Relaxed structures: F-43m BeSe(100) on I4/mmm Sm2O2Te(101)

6 cells of BeSe(100) on 3 of Sm2O2Te(101), with [011] along [1-1-1]; the film is strained by +4.9% and −4.9% in the plane and +0.0% along its normal. The learned potential PET-MAD placed the film on the substrate, for up to three pairs of terminations. DFT then relaxed up to 6 Å on each side of the interface, with the rest of the substrate held and the rest of the film rigid, and the same atoms of each slab alone.

The interface (42 Be, 30 O, 42 Se, 30 Sm and 15 Te atoms), relaxed in r2SCAN+rVV10:
159
Lattice="1.9957 6.6445 0 -11.9742 0 0 0 0 50.4" pbc="T T F"
Sm -7.982 0.414 7.632
Sm -3.99 0.414 7.632
Sm 0.001 0.414 7.632
O -9.978 1.346 7.651
O -5.987 1.346 7.651
O -1.995 1.346 7.651
Te -7.987 4.701 8.562
Te -3.996 4.701 8.562
Te -0.005 4.701 8.562
O -7.983 1.149 9.589
O -3.991 1.149 9.589
O 0 1.149 9.589
Sm -9.979 2.169 9.762
Sm -5.987 2.169 9.762
Sm -1.996 2.169 9.762
Sm -9.979 6.138 11.103
Sm -5.987 6.138 11.103
Sm -1.996 6.138 11.103
O -9.978 0.574 11.372
O -5.987 0.574 11.372
O -1.995 0.574 11.372
Te -7.983 3.597 12.256
Te -3.991 3.597 12.256
Te 0 3.597 12.256
O -9.979 6.619 13.208
O -5.987 6.619 13.208
O -1.996 6.619 13.208
Sm -9.979 1.059 13.549
Sm -5.987 1.059 13.549
Sm -1.996 1.059 13.549
Sm -9.978 4.936 14.77
Sm -5.987 4.936 14.77
Sm -1.996 4.936 14.77
O -7.983 6.02 15.111
O -3.991 6.02 15.111
O 0 6.02 15.111
Te -7.983 2.398 16.063
Te -3.991 2.398 16.063
Te 0 2.398 16.063
O -9.978 5.42 17.015
O -5.987 5.42 17.015
O -1.996 5.42 17.015
Sm -7.983 6.504 17.356
Sm -3.991 6.504 17.356
Sm 0 6.504 17.356
Sm -9.979 3.737 18.577
Sm -5.987 3.737 18.577
Sm -1.996 3.737 18.577
O -7.983 4.821 18.918
O -3.991 4.821 18.918
O 0 4.821 18.918
Te -7.983 1.199 19.87
Te -3.991 1.199 19.87
Te 0 1.199 19.87
O -5.961 4.184 20.814
O -2.007 4.177 20.834
O -9.972 4.274 20.854
Sm -7.932 5.326 21.143
Sm -3.985 5.341 21.118
Sm -0.04 5.344 21.115
Sm -5.944 2.513 22.413
Sm -9.973 2.632 22.463
Sm -2.001 2.646 22.568
O -7.887 3.636 22.706
O -0.041 3.732 22.749
O -4.006 3.672 22.756
Te -7.956 0.102 23.549
Te -3.91 0.092 23.516
Te -11.737 0.228 23.891
O -9.992 3.482 24.519
Sm -4.109 4.629 24.758
Sm 0.139 4.593 24.821
O -5.929 3.122 24.914
O -2.036 3.501 24.918
Sm -7.988 4.239 24.862
Be -6.13 2.255 26.174
Be -11.299 0.052 26.369
Be -2.01 3.43 26.433
Se -4.582 1.196 27.222
Se -8.152 2.412 27.176
Se -7.47 5.857 27.228
Se -1.227 0.041 27.276
Se -0.046 3.282 27.392
Se -3.645 4.458 27.517
Be -8.78 0.803 28.597
Be -7.864 4.07 28.588
Be -3.157 6.281 28.649
Be -0.605 1.642 28.73
Be -4.247 2.754 28.727
Be 0.43 5.032 28.695
Se -7.024 0.133 29.856
Se -10.66 1.219 29.876
Se -2.388 2.267 29.949
Se -6.056 3.473 29.888
Se -9.685 4.526 29.873
Se -1.375 5.635 29.915
Be -6.542 1.793 31.221
Be -10.19 2.878 31.237
Be -1.882 3.968 31.243
Be -5.525 5.113 31.226
Be -9.174 6.191 31.222
Be -2.873 0.624 31.278
Se -1.042 0.105 32.463
Se -4.7 1.213 32.463
Se -8.359 2.32 32.463
Se -0.044 3.428 32.463
Se -3.703 4.535 32.463
Se -7.361 5.643 32.463
Be -8.858 0.659 33.803
Be -0.543 1.766 33.803
Be -4.202 2.874 33.803
Be -7.86 3.981 33.803
Be 0.455 5.089 33.803
Be -3.204 6.196 33.803
Se -7.029 0.105 35.04
Se -10.688 1.213 35.04
Se -2.372 2.32 35.04
Se -6.031 3.428 35.04
Se -9.69 4.535 35.04
Se -1.374 5.643 35.04
Be -2.871 0.659 36.38
Be -6.53 1.766 36.38
Be -10.189 2.874 36.38
Be -1.873 3.981 36.38
Be -5.532 5.089 36.38
Be -9.191 6.196 36.38
Se -1.042 0.105 37.618
Se -4.7 1.213 37.618
Se -8.359 2.32 37.618
Se -0.044 3.428 37.618
Se -3.703 4.535 37.618
Se -7.361 5.643 37.618
Be -8.857 0.659 38.947
Be -4.201 2.874 38.947
Be 0.456 5.089 38.947
Be -0.541 1.767 38.956
Be -7.859 3.982 38.956
Be -3.202 6.197 38.956
Se -7.036 0.109 40.175
Se -10.676 1.211 40.174
Se -2.379 2.324 40.175
Se -6.019 3.426 40.174
Se -9.697 4.539 40.175
Se -1.363 5.641 40.174
Be -2.866 0.659 41.527
Be -6.527 1.769 41.529
Be -10.184 2.874 41.527
Be -1.871 3.983 41.529
Be -5.527 5.089 41.527
Be -9.188 6.198 41.529
Se -0.977 0.309 42.81
Se -4.756 1.016 42.803
Se -8.295 2.524 42.81
Se -0.099 3.231 42.803
Se -3.638 4.739 42.81
Se -7.417 5.446 42.803
Be -8.846 0.66 43.037
Be -4.19 2.875 43.037
Be 0.467 5.09 43.037

The strained slab of F-43m BeSe(100) alone (42 Be and 42 Se atoms), relaxed in r2SCAN+rVV10:
84
Lattice="1.9957 6.6445 0 -11.9742 0 0 0 0 28.8" pbc="T T F"
Se -1.129 0.16 6.503
Se -4.622 1.217 6.502
Be -6.554 1.802 6.483
Se -8.488 2.388 6.513
Se -0.006 3.445 6.521
Se -3.748 4.577 6.52
Se -7.241 5.635 6.513
Be -9.176 6.22 6.473
Be -1.878 4.01 7.189
Be -8.863 0.689 7.897
Be -0.481 1.787 7.867
Be -4.265 2.932 7.867
Be -7.865 4.012 7.897
Be 0.511 5.089 7.867
Be -3.272 6.234 7.867
Se -2.374 2.356 9.137
Se -1.379 5.667 9.136
Se -7.045 0.141 9.168
Se -10.679 1.238 9.168
Se -6.048 3.461 9.168
Se -9.68 4.563 9.168
Be -2.875 0.689 10.514
Be -6.542 1.8 10.496
Be -10.186 2.903 10.499
Be -1.876 4.012 10.508
Be -5.541 5.121 10.499
Be -9.186 6.224 10.497
Se -1.045 0.137 11.723
Se -4.704 1.244 11.723
Se -8.363 2.352 11.723
Se -0.047 3.459 11.723
Se -3.706 4.566 11.723
Se -7.365 5.674 11.723
Be -8.861 0.69 13.063
Be -0.546 1.798 13.063
Be -4.205 2.905 13.063
Be -7.863 4.013 13.063
Be 0.452 5.12 13.063
Be -3.207 6.227 13.063
Se -7.032 0.137 14.301
Se -10.691 1.244 14.301
Se -2.375 2.352 14.301
Se -6.034 3.459 14.301
Se -9.693 4.566 14.301
Se -1.377 5.674 14.301
Be -2.874 0.69 15.641
Be -6.533 1.798 15.641
Be -10.192 2.905 15.641
Be -1.876 4.013 15.641
Be -5.535 5.12 15.641
Be -9.194 6.227 15.641
Se -1.045 0.137 16.878
Se -4.704 1.244 16.878
Se -8.363 2.352 16.878
Se -0.047 3.459 16.878
Se -3.706 4.566 16.878
Se -7.365 5.674 16.878
Be -8.86 0.691 18.207
Be -0.544 1.798 18.217
Be -4.204 2.906 18.207
Be -7.862 4.013 18.217
Be 0.453 5.12 18.207
Be -3.205 6.228 18.217
Se -7.039 0.141 19.435
Se -10.679 1.242 19.435
Se -2.382 2.355 19.435
Se -6.023 3.457 19.435
Se -9.7 4.57 19.435
Se -1.366 5.672 19.435
Be -2.869 0.69 20.788
Be -6.531 1.8 20.789
Be -10.187 2.905 20.788
Be -1.874 4.015 20.789
Be -5.53 5.12 20.788
Be -9.192 6.229 20.789
Se -0.98 0.341 22.071
Se -4.759 1.047 22.063
Se -8.298 2.555 22.071
Se -0.102 3.262 22.063
Se -3.641 4.77 22.071
Se -7.42 5.477 22.063
Be -8.849 0.691 22.297
Be -4.193 2.906 22.297
Be 0.464 5.121 22.297

The interface (42 Be, 30 O, 42 Se, 30 Sm and 15 Te atoms), relaxed in r2SCAN+rVV10:
159
Lattice="1.9957 6.6445 0 -11.9742 0 0 0 0 51.2" pbc="T T F"
Sm -7.982 0.414 6.707
Sm -3.99 0.414 6.707
Sm 0.001 0.414 6.707
O -9.978 1.346 6.726
O -5.987 1.346 6.726
O -1.995 1.346 6.726
Te -7.987 4.701 7.638
Te -3.996 4.701 7.638
Te -0.005 4.701 7.638
O -7.983 1.149 8.664
O -3.991 1.149 8.664
O 0 1.149 8.664
Sm -9.979 2.169 8.838
Sm -5.987 2.169 8.838
Sm -1.996 2.169 8.838
Sm -9.979 6.138 10.179
Sm -5.987 6.138 10.179
Sm -1.996 6.138 10.179
O -9.978 0.574 10.448
O -5.987 0.574 10.448
O -1.995 0.574 10.448
Te -7.983 3.597 11.332
Te -3.991 3.597 11.332
Te 0 3.597 11.332
O -9.979 6.619 12.283
O -5.987 6.619 12.283
O -1.996 6.619 12.283
Sm -9.979 1.059 12.625
Sm -5.987 1.059 12.625
Sm -1.996 1.059 12.625
Sm -9.978 4.936 13.845
Sm -5.987 4.936 13.845
Sm -1.996 4.936 13.845
O -7.983 6.02 14.187
O -3.991 6.02 14.187
O 0 6.02 14.187
Te -7.983 2.398 15.139
Te -3.991 2.398 15.139
Te 0 2.398 15.139
O -9.978 5.42 16.09
O -5.987 5.42 16.09
O -1.996 5.42 16.09
Sm -7.983 6.504 16.432
Sm -3.991 6.504 16.432
Sm 0 6.504 16.432
Sm -9.979 3.737 17.653
Sm -5.987 3.737 17.653
Sm -1.996 3.737 17.653
O -7.983 4.821 17.994
O -3.991 4.821 17.994
O 0 4.821 17.994
Te -7.983 1.199 18.946
Te -3.991 1.199 18.946
Te 0 1.199 18.946
O -9.965 4.199 19.892
O -5.985 4.207 19.898
O -1.99 4.226 19.886
Sm -7.975 5.326 20.215
Sm -3.991 5.339 20.205
Sm 0.013 5.33 20.204
Sm -1.979 2.551 21.504
Sm -9.959 2.57 21.577
Sm -5.977 2.576 21.575
O -3.983 3.653 21.75
O -7.972 3.663 21.802
O 0.027 3.652 21.756
Te -11.95 0.056 22.636
Te -7.964 0.067 22.764
Te -3.965 0.078 22.775
O -1.97 3.303 23.606
O -5.949 3.38 23.735
O -9.98 3.34 23.762
Sm -3.939 4.332 23.829
Sm 0.002 4.325 23.845
Sm -7.967 4.306 23.908
Se -6.615 1.681 26.275
Se -9.422 6.026 26.275
Se -1.962 3.946 26.411
Be -7.022 0.462 27.895
Be -10.923 0.617 27.882
Be -6.251 2.873 27.916
Be -2.332 2.618 27.969
Be -9.669 4.809 27.951
Be -1.606 5.186 28.041
Se -8.975 0.527 28.983
Se -0.626 1.634 28.998
Se -4.293 2.767 29.022
Se -7.955 3.854 29.014
Se -3.334 6.116 29.042
Se 0.36 4.971 29.056
Be -4.786 1.11 30.395
Be -8.484 2.194 30.357
Be -0.126 3.289 30.384
Be -3.82 4.433 30.385
Be -7.446 5.516 30.366
Be 0.851 6.642 30.392
Se -2.969 0.544 31.607
Se -6.639 1.653 31.592
Se -10.285 2.751 31.602
Se -1.972 3.861 31.593
Se -5.635 4.972 31.604
Se -9.283 6.078 31.595
Be -10.787 1.095 32.942
Be -2.472 2.203 32.942
Be -6.131 3.31 32.942
Be -9.79 4.417 32.942
Be -1.474 5.525 32.942
Be -5.133 6.632 32.942
Se -8.958 0.541 34.179
Se -0.643 1.649 34.179
Se -4.301 2.756 34.179
Se -7.96 3.864 34.179
Se 0.355 4.971 34.179
Se -3.303 6.079 34.179
Be -4.8 1.095 35.52
Be -8.459 2.203 35.52
Be -0.144 3.31 35.52
Be -3.802 4.417 35.52
Be -7.461 5.525 35.52
Be 0.854 6.632 35.52
Se -2.971 0.541 36.757
Se -6.63 1.649 36.757
Se -10.288 2.756 36.757
Se -1.973 3.864 36.757
Se -5.632 4.971 36.757
Se -9.291 6.079 36.757
Be -10.787 1.095 38.097
Be -2.472 2.203 38.097
Be -6.131 3.31 38.097
Be -9.79 4.417 38.097
Be -1.474 5.525 38.097
Be -5.133 6.632 38.097
Se -8.956 0.543 39.336
Se -0.642 1.648 39.301
Se -4.3 2.758 39.336
Se -7.959 3.863 39.301
Se 0.357 4.973 39.336
Se -3.303 6.078 39.301
Be -1.131 0.02 40.656
Be -4.808 1.065 40.653
Be -8.449 2.235 40.656
Be -0.152 3.28 40.653
Be -3.792 4.45 40.656
Be -7.469 5.494 40.653
Se -2.97 0.545 41.898
Se -6.626 1.651 41.894
Se -10.287 2.76 41.898
Se -1.969 3.866 41.894
Se -5.63 4.975 41.898
Se -9.287 6.081 41.894
Be -7.629 0.143 43.1
Be -10.284 0.946 43.1
Be -2.973 2.357 43.1
Be -5.628 3.161 43.1
Be -10.29 4.572 43.1
Be -0.971 5.375 43.1
Se -8.957 0.544 44.62
Se -4.3 2.759 44.62
Se 0.356 4.973 44.62

The strained slab of F-43m BeSe(100) alone (42 Be and 42 Se atoms), relaxed in r2SCAN+rVV10:
84
Lattice="1.9957 6.6445 0 -11.9742 0 0 0 0 32" pbc="T T F"
Se -6.595 1.61 6.848
Se -1.938 3.825 6.848
Se -9.256 6.04 6.849
Be -6.973 0.346 8.412
Be -10.87 0.659 8.414
Be -2.317 2.561 8.412
Be -6.214 2.874 8.412
Be -9.634 4.775 8.414
Be -1.557 5.088 8.412
Se -8.921 0.503 9.539
Se -0.607 1.611 9.536
Se -4.265 2.718 9.538
Se -7.923 3.825 9.536
Se 0.391 4.933 9.538
Se -3.267 6.04 9.536
Be -4.744 1.051 10.898
Be -8.442 2.17 10.898
Be -0.088 3.265 10.898
Be -3.785 4.385 10.898
Be -7.405 5.48 10.899
Be 0.871 6.6 10.898
Se -2.934 0.503 12.123
Se -6.593 1.611 12.113
Se -10.252 2.718 12.123
Se -1.936 3.825 12.113
Se -5.595 4.933 12.123
Se -9.254 6.04 12.114
Be -10.751 1.057 13.459
Be -2.436 2.164 13.459
Be -6.094 3.272 13.459
Be -9.753 4.379 13.459
Be -1.438 5.487 13.459
Be -5.096 6.594 13.459
Se -8.922 0.503 14.696
Se -0.606 1.611 14.696
Se -4.265 2.718 14.696
Se -7.924 3.826 14.696
Se 0.392 4.933 14.696
Se -3.267 6.041 14.696
Be -4.764 1.057 16.036
Be -8.423 2.164 16.036
Be -0.107 3.272 16.036
Be -3.766 4.379 16.036
Be -7.425 5.487 16.036
Be 0.891 6.594 16.036
Se -2.934 0.503 17.273
Se -6.593 1.611 17.273
Se -10.252 2.718 17.273
Se -1.937 3.826 17.273
Se -5.595 4.933 17.273
Se -9.254 6.041 17.273
Be -10.751 1.057 18.613
Be -2.436 2.164 18.613
Be -6.094 3.272 18.613
Be -9.753 4.379 18.613
Be -1.438 5.487 18.613
Be -5.096 6.594 18.613
Se -0.605 1.61 19.818
Se -7.923 3.825 19.818
Se -3.266 6.04 19.818
Se -8.92 0.505 19.853
Se -4.263 2.72 19.853
Se 0.393 4.935 19.853
Be -4.772 1.027 21.169
Be -8.412 2.197 21.172
Be -0.115 3.241 21.169
Be -3.756 4.412 21.172
Be -7.433 5.456 21.169
Be 0.901 6.627 21.172
Se -2.933 0.507 22.414
Se -6.589 1.613 22.41
Se -10.251 2.722 22.414
Se -1.933 3.828 22.41
Se -5.594 4.937 22.414
Se -9.25 6.043 22.41
Be -7.593 0.105 23.617
Be -10.248 0.908 23.617
Be -2.936 2.32 23.617
Be -5.591 3.123 23.617
Be -10.254 4.534 23.617
Be -0.935 5.338 23.617
Se -8.921 0.506 25.136
Se -4.264 2.72 25.136
Se 0.393 4.935 25.136
